Relaxed structures: R-3m Bi(01-12) on Cmcm CrB(010)

2 cells of Bi(01-12) on 5 of CrB(010), with [2-201] along [10-2]; the film is strained by +1.3% and −4.2% in the plane and +1.2% along its normal. The learned potential PET-MAD placed the film on the substrate, for up to three pairs of terminations. DFT then relaxed up to 6 Å on each side of the interface, with the rest of the substrate held and the rest of the film rigid, and the same atoms of each slab alone.

The interface (B30Bi16Cr30), relaxed in r2SCAN+rVV10:
76
Lattice="-5.7972 2.9047 0 -2.8986 -5.8094 0 0 0 35.84" pbc="T T F"
Cr -6.523 -2.906 6.987
Cr -3.624 -2.906 6.987
Cr -6.523 -0.002 6.987
Cr -3.624 -0.002 6.987
Cr -0.726 -0.002 6.987
B -5.072 -4.359 7.418
B -7.971 -1.455 7.418
B -5.072 -1.455 7.418
B -2.173 -1.455 7.418
B -5.072 1.45 7.418
B -3.623 -4.357 8.503
B -6.522 -1.452 8.503
B -3.623 -1.453 8.503
B -0.725 -1.452 8.503
B -3.623 1.452 8.503
Cr -7.97 -2.903 9.149
Cr -5.072 -2.903 9.149
Cr -2.173 -2.903 9.149
Cr -5.071 0.002 9.149
Cr -2.173 0.002 9.149
Cr -3.622 -4.356 10.753
Cr -6.521 -1.452 10.753
Cr -3.622 -1.452 10.753
Cr -6.521 1.453 10.753
Cr -3.622 1.453 10.753
B -7.971 -2.905 11.375
B -5.073 -2.905 11.375
B -2.174 -2.905 11.375
B -5.073 0 11.375
B -2.174 0 11.375
B -6.522 -2.905 12.392
B -3.623 -2.905 12.392
B -6.522 0 12.392
B -3.623 0 12.392
B -0.725 0 12.392
Cr -5.074 -4.357 13.025
Cr -7.969 -1.452 13.024
Cr -5.075 -1.452 13.023
Cr -2.174 -1.453 13.021
Cr -5.07 1.453 13.024
Cr -6.521 -2.905 14.633
Cr -3.627 -2.907 14.636
Cr -6.514 0 14.635
Cr -3.627 0.001 14.639
Cr -0.723 0.002 14.636
B -5.069 -4.364 15.294
B -2.178 -4.351 15.288
B -2.174 -1.453 15.279
B -5.074 -1.445 15.295
B -5.07 1.446 15.294
B -3.623 -4.358 16.31
B -6.523 -1.441 16.277
B -3.629 -1.448 16.284
B -3.622 1.442 16.287
B -6.517 1.451 16.279
Cr -7.957 -2.896 16.859
Cr -5.085 -2.912 16.868
Cr -2.184 -2.889 16.863
Cr -5.074 0.002 16.921
Cr -2.166 -0.016 16.874
Bi -3.719 -1.914 19.027
Bi -6.954 -1.362 18.985
Bi -0.559 -1.034 19.018
Bi -3.106 1.327 19.039
Bi -3.672 -4.014 22.145
Bi -5.107 0.39 22.395
Bi -6.616 -2.22 22.473
Bi -2.328 -0.797 22.461
Bi -3.762 -3.634 25.536
Bi -5.211 0.723 25.536
Bi -6.583 -2.426 25.665
Bi -2.235 -0.974 25.665
Bi -3.702 -3.83 28.577
Bi -5.151 0.527 28.577
Bi -6.69 -2.086 28.787
Bi -2.342 -0.633 28.787

The strained slab of R-3m Bi(01-12) alone (Bi16), relaxed in r2SCAN+rVV10:
16
Lattice="-5.7972 2.9047 0 -2.8986 -5.8094 0 0 0 23.04" pbc="T T F"
Bi -3.756 -3.582 6.619
Bi -5.206 0.775 6.619
Bi -6.559 -2.434 6.894
Bi -2.211 -0.982 6.896
Bi -3.668 -3.864 9.694
Bi -5.118 0.493 9.694
Bi -6.653 -2.136 9.946
Bi -2.306 -0.683 9.948
Bi -3.737 -3.653 13.19
Bi -5.186 0.704 13.19
Bi -6.559 -2.445 13.319
Bi -2.211 -0.993 13.319
Bi -3.677 -3.849 16.231
Bi -5.127 0.508 16.231
Bi -6.665 -2.105 16.441
Bi -2.318 -0.653 16.441

The interface (B30Bi16Cr30), relaxed in r2SCAN+rVV10:
76
Lattice="-5.7972 2.9047 0 -2.8986 -5.8094 0 0 0 35.84" pbc="T T F"
B -6.52 -2.905 6.808
B -3.621 -2.905 6.808
B -6.52 0 6.808
B -3.621 0 6.808
B -0.722 0 6.808
Cr -5.07 -4.357 7.159
Cr -7.969 -1.453 7.159
Cr -5.07 -1.452 7.159
Cr -2.172 -1.452 7.159
Cr -5.07 1.452 7.159
Cr -6.522 -2.906 8.885
Cr -3.623 -2.906 8.885
Cr -6.522 -0.002 8.885
Cr -3.623 -0.002 8.885
Cr -0.725 -0.002 8.885
B -5.073 -4.358 9.436
B -2.174 -4.358 9.436
B -5.073 -1.454 9.436
B -2.174 -1.454 9.436
B -5.073 1.451 9.436
B -3.624 -4.357 10.494
B -6.522 -1.453 10.494
B -3.624 -1.453 10.494
B -0.725 -1.453 10.494
B -3.624 1.452 10.494
Cr -7.971 -2.905 11.111
Cr -5.073 -2.905 11.111
Cr -2.174 -2.905 11.111
Cr -5.073 0 11.111
Cr -2.174 0 11.111
Cr -3.62 -4.356 12.731
Cr -6.519 -1.453 12.733
Cr -3.622 -1.454 12.733
Cr -6.519 1.452 12.73
Cr -3.62 1.453 12.732
B -7.968 -2.903 13.364
B -5.07 -2.904 13.368
B -2.172 -2.908 13.364
B -5.068 -0.003 13.367
B -2.173 0.003 13.365
B -6.519 -2.904 14.399
B -3.62 -2.908 14.397
B -6.516 0 14.388
B -3.62 0 14.398
B -0.724 0 14.388
Cr -5.07 -4.351 14.981
Cr -7.968 -1.452 14.984
Cr -5.067 -1.459 14.989
Cr -2.171 -1.458 14.971
Cr -5.069 1.456 14.974
Cr -6.534 0.006 16.645
Cr -0.702 -0.008 16.649
Cr -6.508 -2.903 16.721
Cr -3.625 -2.909 16.711
Cr -3.624 -0.004 16.69
B -5.06 -4.401 17.1
B -7.963 -1.449 17.11
B -5.073 -1.425 17.136
B -2.17 -1.422 17.085
B -5.064 1.427 17.087
Bi -8.352 -2.977 19.198
Bi -1.816 -2.791 19.201
Bi -5.092 -3.053 19.28
Bi -3.913 -0.168 19.467
Bi -3.623 -3.71 22.603
Bi -2.26 -0.476 22.573
Bi -5.151 0.628 22.58
Bi -6.604 -1.987 22.689
Bi -3.721 -3.391 25.779
Bi -5.17 0.966 25.779
Bi -6.543 -2.183 25.908
Bi -2.195 -0.731 25.908
Bi -3.662 -3.587 28.82
Bi -5.111 0.77 28.82
Bi -6.65 -1.843 29.03
Bi -2.302 -0.391 29.03
